Relaxed structures: Pna21 LiB3O5(210) on Cmc21 Ca3Ti2O7(100)

1 cell of LiB3O5(210) on 3 of Ca3Ti2O7(100), with [001] along [010]; the film is strained by +4.5% and −3.2% in the plane and −1.1% along its normal. The learned potential PET-MAD placed the film on the substrate, for up to three pairs of terminations. DFT then relaxed up to 6 Å on each side of the interface, with the rest of the substrate held and the rest of the film rigid, and the same atoms of each slab alone.

The interface (60 B, 36 Ca, 20 Li, 184 O and 24 Ti atoms), relaxed in r2SCAN+rVV10:
324
Lattice="5.3996 0 0 0 16.3072 0 0 0 50.4" pbc="T T F"
O 3.705 0.065 6.892
O 1.698 2.784 6.891
O 3.705 5.501 6.892
O 1.698 8.219 6.891
O 3.705 10.937 6.892
O 1.698 13.655 6.891
Ca 1.457 0.459 7.103
Ca 3.951 3.181 7.103
Ca 1.457 5.895 7.103
Ca 3.951 8.617 7.103
Ca 1.457 11.33 7.103
Ca 3.951 14.053 7.103
O 5.151 1.801 8.514
O 0.252 4.52 8.515
O 5.151 7.237 8.514
O 0.252 9.956 8.515
O 5.151 12.672 8.514
O 0.252 15.392 8.515
Ti 4.054 0.261 8.747
Ti 1.35 2.978 8.746
Ti 4.054 5.697 8.747
Ti 1.35 8.413 8.746
Ti 4.054 11.133 8.747
Ti 1.35 13.849 8.746
O 2.455 1.294 9.048
O 2.946 4.013 9.049
O 2.455 6.73 9.048
O 2.946 9.449 9.049
O 2.455 12.165 9.048
O 2.946 14.884 9.049
Ca 1.363 0.009 10.71
O 4.432 0.291 10.695
Ca 4.04 2.73 10.71
O 0.969 3.008 10.695
Ca 1.363 5.445 10.71
O 4.432 5.726 10.695
Ca 4.04 8.165 10.71
O 0.969 8.444 10.695
Ca 1.363 10.88 10.71
O 4.432 11.162 10.695
Ca 4.04 13.601 10.71
O 0.969 13.88 10.695
O 2.491 1.343 12.319
O 2.909 4.061 12.319
O 2.491 6.779 12.319
O 2.909 9.497 12.319
O 2.491 12.215 12.319
O 2.909 14.933 12.319
Ti 4.052 0.228 12.614
Ti 1.348 2.946 12.614
Ti 4.052 5.663 12.614
Ti 1.348 8.381 12.614
Ti 4.052 11.099 12.614
Ti 1.348 13.817 12.614
O 5.189 1.768 12.852
O 0.211 4.485 12.852
O 5.189 7.203 12.852
O 0.211 9.921 12.852
O 5.189 12.639 12.852
O 0.211 15.357 12.852
Ca 1.393 0.407 14.326
Ca 4.006 3.125 14.326
Ca 1.393 5.843 14.326
Ca 4.006 8.561 14.326
Ca 1.393 11.279 14.326
Ca 4.006 13.996 14.326
O 3.713 0.103 14.52
O 1.687 2.821 14.52
O 3.713 5.539 14.52
O 1.687 8.257 14.52
O 3.713 10.974 14.52
O 1.687 13.692 14.52
O 1.013 0.103 16.553
O 4.387 2.821 16.553
O 1.013 5.539 16.553
O 4.387 8.257 16.553
O 1.013 10.974 16.553
O 4.387 13.692 16.553
Ca 4.093 0.407 16.747
Ca 1.306 3.125 16.747
Ca 4.093 5.843 16.747
Ca 1.306 8.561 16.747
Ca 4.093 11.279 16.747
Ca 1.306 13.996 16.747
O 2.489 1.768 18.221
O 2.911 4.485 18.221
O 2.489 7.203 18.221
O 2.911 9.921 18.221
O 2.489 12.639 18.221
O 2.911 15.357 18.221
Ti 1.352 0.228 18.459
Ti 4.048 2.946 18.459
Ti 1.352 5.663 18.459
Ti 4.048 8.381 18.459
Ti 1.352 11.099 18.459
Ti 4.048 13.817 18.459
O 5.191 1.343 18.754
O 0.209 4.061 18.754
O 5.191 6.779 18.754
O 0.209 9.497 18.754
O 5.191 12.215 18.754
O 0.209 14.933 18.754
O 1.763 0.277 20.309
Ca 1.33 2.687 20.342
O 3.65 3.112 20.348
Ca 4.061 16.276 20.325
Ca 4.109 5.462 20.427
Ca 1.347 8.26 20.417
Ca 4.058 10.892 20.419
O 1.724 11.107 20.402
Ca 1.333 13.559 20.352
O 3.657 13.827 20.358
O 1.742 5.8 20.465
O 3.686 8.401 20.463
O 5.185 1.349 21.855
O 0.205 14.944 21.903
O 0.254 4.049 22.021
O 5.184 12.196 22.039
O 0.251 9.433 22.105
Ti 1.32 0.241 22.208
O 5.179 6.71 22.229
Ti 4.033 2.941 22.313
Ti 1.383 5.63 22.267
Ti 4.057 13.831 22.298
O 2.486 1.773 22.368
Ti 4.053 8.429 22.441
Ti 1.329 11.13 22.417
O 2.891 15.352 22.464
O 2.923 4.519 22.646
O 2.496 12.648 22.597
O 2.947 9.947 22.663
O 2.441 7.177 22.798
Ca 4.106 0.357 23.863
Ca 1.22 2.825 23.914
Ca 1.313 14.152 23.905
O 0.979 0.243 24.047
O 4.378 2.603 24.078
Ca 4.077 5.862 24.134
O 4.485 13.849 24.123
Ca 1.29 8.668 24.154
O 0.964 10.992 24.237
Ca 4.079 11.507 24.206
O 4.409 8.345 24.337
O 0.82 5.084 24.542
B 1.425 4.924 25.775
O 2.26 3.551 25.883
O 2.47 5.936 25.968
O 2.231 14.23 25.954
Li 4.029 8.771 26.107
O 3.263 0.084 26.2
B 3.216 14.963 26.355
O 3.619 11.543 26.531
O 0.496 4.866 26.934
O 4.213 7.068 26.913
Li 1.001 13.266 26.875
B 2.38 2.889 27.024
B 3.932 0.876 27.093
B 3.238 6.096 27.066
O 2.459 9.557 27.072
B 2.572 10.929 27.051
O 4.306 14.477 27.131
O 0.931 7.858 27.333
O 3.496 2.119 27.425
O 5.067 0.376 27.734
O 1.529 11.686 27.697
B 5.24 15.304 27.711
B 5.306 7.101 27.762
O 1.383 2.908 27.999
B 0.496 4.008 27.969
B 1.619 8.886 28.064
Li 3.709 12.795 28.08
O 3.205 5.337 28.18
O 0.917 14.694 28.212
B 0.617 11.093 28.582
O 0.615 9.752 28.7
Li 1.145 1.24 28.969
O 5.063 4.13 29.05
O 5.239 6.512 28.989
B 4.293 5.411 29.164
O 2.464 8.317 29.164
O 5.154 11.898 29.3
Li 3.863 2.715 29.545
B 1.621 14.808 29.465
O 2.445 16.054 29.453
O 2.533 13.665 29.616
O 3.322 10.457 29.808
B 3.303 9.109 29.89
Li 1.264 7.144 30.215
O 4.234 0.957 30.37
B 4.357 11.292 30.415
O 3.673 5.55 30.474
O 0.613 14.924 30.509
B 3.284 16.246 30.518
O 0.978 1.718 30.847
O 2.542 3.479 30.755
B 2.582 4.833 30.85
O 4.21 8.478 30.758
B 2.606 13.046 30.822
O 3.681 12.318 31.247
B 5.303 0.993 31.266
O 1.499 5.558 31.323
B 5.289 9.199 31.258
O 5.27 10.545 31.315
B 1.634 2.756 31.647
B 0.579 14.124 31.59
O 3.271 15.5 31.643
O 0.954 8.457 31.686
O 1.535 13.108 31.724
Li 3.967 6.902 31.876
O 0.584 3.582 32.246
B 0.572 4.924 32.167
O 5.245 0.411 32.486
Li 1.28 11.344 32.498
O 5.13 14.342 32.643
B 4.316 15.584 32.673
O 2.431 2.155 32.752
O 5.128 5.707 32.907
B 1.617 8.59 32.983
O 2.428 9.834 33.024
O 2.547 7.457 33.177
Li 3.98 12.833 33.166
O 3.283 4.282 33.416
B 3.274 2.94 33.491
Li 1.268 0.965 33.785
O 4.234 11.066 33.937
B 4.333 5.108 34.014
O 0.577 8.67 34.019
O 3.654 15.718 33.97
B 3.279 10.05 34.075
O 4.204 2.305 34.331
O 2.569 13.63 34.348
B 2.605 6.871 34.395
O 0.978 11.856 34.414
B 2.59 14.975 34.398
B 5.289 3.027 34.829
O 3.681 6.145 34.818
B 5.303 11.128 34.837
O 5.27 4.372 34.886
O 1.499 15.692 34.894
B 0.579 7.951 35.161
O 3.271 9.327 35.214
B 1.634 12.89 35.218
O 0.954 2.284 35.257
O 1.535 6.935 35.295
Li 3.967 0.729 35.446
B 0.572 15.058 35.738
O 0.584 13.716 35.817
Li 1.28 5.171 36.069
O 5.245 10.546 36.056
O 5.13 8.169 36.214
B 4.316 9.412 36.244
O 2.431 12.289 36.323
O 5.128 15.842 36.478
B 1.617 2.417 36.554
O 2.428 3.661 36.595
O 2.547 1.284 36.748
Li 3.98 6.66 36.736
O 3.283 14.416 36.987
B 3.274 13.074 37.062
Li 1.268 11.099 37.356
O 4.234 4.894 37.507
O 3.654 9.545 37.54
O 0.577 2.497 37.59
B 3.279 3.877 37.645
B 4.333 15.243 37.585
O 2.569 7.457 37.919
O 4.204 12.439 37.902
B 2.605 0.698 37.966
O 0.978 5.683 37.985
B 2.59 8.803 37.969
B 5.303 4.955 38.407
B 5.289 13.161 38.4
O 3.681 16.28 38.389
O 1.506 9.517 38.471
O 5.27 14.507 38.457
B 0.591 1.766 38.72
O 3.31 3.096 38.748
B 1.675 6.683 38.813
O 1.544 0.746 38.864
O 0.943 12.429 38.861
Li 3.932 10.852 39.035
B 0.579 8.865 39.308
O 0.649 7.525 39.42
O 5.259 4.337 39.611
Li 1.197 15.313 39.622
O 5.154 1.96 39.774
B 4.333 3.217 39.795
O 2.498 6.031 39.856
O 5.081 9.626 39.99
Li 3.815 0.593 40.227
B 1.551 12.534 40.184
O 2.287 13.871 40.277
O 2.526 11.481 40.366
O 3.216 8.161 40.623
B 3.304 6.798 40.659
O 3.699 3.339 41.083
Li 1.214 5.02 41.102
B 4.304 9.044 41.143
O 0.507 12.552 41.192
O 4.017 15.203 41.186
B 3.155 14.102 41.276
O 2.404 1.369 41.482
O 4.228 6.207 41.519
B 2.603 10.829 41.58
O 0.783 15.983 41.567
B 2.648 2.73 41.651
O 3.66 10.072 41.904
B 1.205 0.909 42.015
B 5.359 6.972 41.963
O 5.22 8.343 42.001
B 5.108 15.265 42.032
O 1.113 6.437 42.289
Li 1.765 8.28 42.306
B 0.598 11.815 42.348
O 1.786 3.507 42.374
O 3.302 13.269 42.36
O 1.56 10.865 42.501
Li 3.831 4.703 42.661
O 0.451 1.598 42.879
B 0.57 3.017 43.02
B 4.509 13.298 43.034
O 5.163 14.519 43.159
O 5.149 12.163 43.387
O 5.085 3.779 43.533

The strained slab of Pna21 LiB3O5(210) alone (60 B, 20 Li and 100 O atoms), relaxed in r2SCAN+rVV10:
180
Lattice="5.3996 0 0 0 16.3072 0 0 0 32" pbc="T T F"
O 2.363 14.227 7.073
O 2.427 5.852 7.223
O 2.451 3.496 7.439
B 1.783 4.708 7.567
B 3.239 14.983 7.605
O 3.121 0.095 7.764
Li 1.106 13.292 7.919
O 4.242 7.147 8.106
O 0.574 4.731 8.238
B 3.281 6.192 8.249
Li 4.431 9.671 8.255
O 3.805 11.55 8.315
O 4.45 14.491 8.259
B 3.889 0.79 8.609
B 2.402 2.756 8.566
O 2.506 9.65 8.603
B 2.648 11.023 8.643
O 0.937 7.936 8.695
O 3.486 2.041 9.029
B 5.287 7.177 9.024
B 5.319 15.265 8.974
O 5.089 0.324 9.132
O 1.512 11.787 9.087
B 0.437 3.909 9.331
O 1.311 2.811 9.422
O 3.198 5.446 9.398
B 1.594 8.958 9.46
Li 3.875 12.973 9.514
O 0.971 14.653 9.531
B 0.585 11.198 9.948
O 0.507 9.835 9.983
O 5.206 6.527 10.235
O 4.972 4.136 10.337
Li 1.092 1.12 10.38
B 4.231 5.471 10.417
O 2.361 8.376 10.621
O 5.177 11.968 10.75
B 1.612 14.784 10.816
O 2.428 16.049 10.837
Li 3.882 2.698 11.003
O 2.545 13.673 11.003
O 3.32 10.482 11.202
B 3.261 9.139 11.305
Li 1.195 7.156 11.566
O 3.608 5.588 11.734
O 4.227 0.952 11.75
B 4.356 11.32 11.803
O 0.586 14.901 11.859
B 3.272 16.239 11.894
O 2.53 3.495 12.131
O 4.198 8.484 12.131
O 0.959 1.734 12.228
B 2.555 4.853 12.185
B 2.595 13.053 12.205
B 5.289 1.002 12.648
B 5.276 9.208 12.641
O 3.667 12.326 12.629
O 1.486 5.566 12.705
O 5.256 10.554 12.697
B 1.621 2.764 13.029
B 0.565 14.132 12.973
O 3.257 15.508 13.025
O 0.941 8.465 13.069
O 1.521 13.116 13.106
Li 3.953 6.91 13.258
B 0.558 4.932 13.55
O 0.57 3.59 13.628
O 5.231 0.419 13.868
Li 1.266 11.352 13.881
O 5.117 14.35 14.025
O 2.418 2.163 14.135
B 4.302 15.593 14.056
O 5.114 5.716 14.29
B 1.603 8.598 14.365
O 2.414 9.842 14.407
Li 3.966 12.841 14.548
O 2.533 7.465 14.559
O 3.269 4.29 14.798
B 3.261 2.948 14.873
Li 1.254 0.973 15.168
O 4.22 11.075 15.319
B 4.32 5.117 15.397
O 0.564 8.678 15.401
O 3.64 15.726 15.352
B 3.265 10.058 15.457
O 4.19 2.313 15.714
O 2.555 13.638 15.73
B 2.591 6.879 15.778
O 0.965 11.864 15.797
B 2.576 14.984 15.781
B 5.276 3.035 16.212
O 3.667 6.154 16.2
B 5.289 11.136 16.219
O 5.256 4.381 16.268
O 1.486 15.7 16.276
B 0.565 7.96 16.544
O 0.941 2.292 16.64
O 3.257 9.335 16.596
B 1.621 12.899 16.6
O 1.521 6.943 16.677
Li 3.953 0.737 16.829
B 0.558 15.067 17.12
O 0.57 13.725 17.199
O 5.231 10.554 17.439
Li 1.266 5.179 17.451
O 5.117 8.178 17.596
B 4.302 9.42 17.626
O 2.418 12.298 17.706
B 1.603 2.426 17.936
O 5.114 15.85 17.86
O 2.414 3.669 17.977
O 2.533 1.292 18.13
Li 3.966 6.668 18.119
B 3.261 13.082 18.444
O 3.269 14.424 18.369
Li 1.254 11.107 18.738
O 4.22 4.902 18.89
O 3.64 9.553 18.923
O 0.564 2.505 18.972
B 3.265 3.885 19.028
B 4.32 15.251 18.968
B 2.591 0.707 19.349
O 2.555 7.465 19.301
O 4.19 12.447 19.285
O 0.965 5.691 19.368
B 2.576 8.811 19.352
B 5.289 4.963 19.79
B 5.276 13.169 19.782
O 5.256 14.515 19.839
O 3.667 16.288 19.771
O 1.492 9.526 19.853
B 0.578 1.774 20.102
O 3.297 3.104 20.13
O 1.531 0.754 20.246
B 1.661 6.691 20.195
O 0.929 12.437 20.244
Li 3.918 10.86 20.417
B 0.565 8.873 20.691
O 0.636 7.533 20.803
O 5.246 4.345 20.994
Li 1.183 15.322 21.004
O 5.14 1.969 21.156
B 4.319 3.225 21.177
O 2.485 6.039 21.238
O 5.068 9.634 21.372
Li 3.801 0.601 21.609
B 1.538 12.542 21.566
O 2.513 11.489 21.748
O 2.274 13.879 21.659
B 3.291 6.806 22.041
O 3.202 8.17 22.006
O 3.685 3.347 22.465
Li 1.201 5.028 22.484
B 4.29 9.052 22.526
O 0.493 12.56 22.574
O 4.004 15.211 22.568
B 3.141 14.111 22.659
O 2.39 1.377 22.865
O 4.214 6.215 22.901
O 0.769 15.991 22.95
B 2.635 2.739 23.033
B 2.589 10.837 22.962
B 5.345 6.98 23.346
O 3.647 10.08 23.286
B 1.192 0.918 23.398
O 5.207 8.352 23.384
B 5.095 15.274 23.414
O 1.099 6.445 23.672
Li 1.752 8.288 23.688
B 0.584 11.823 23.73
O 3.288 13.277 23.742
O 1.773 3.515 23.756
O 1.547 10.873 23.883
Li 3.817 4.711 24.043
O 0.437 1.606 24.262
B 0.556 3.025 24.403
B 4.495 13.306 24.417
O 5.149 14.527 24.542
O 5.135 12.171 24.77
O 5.072 3.787 24.916
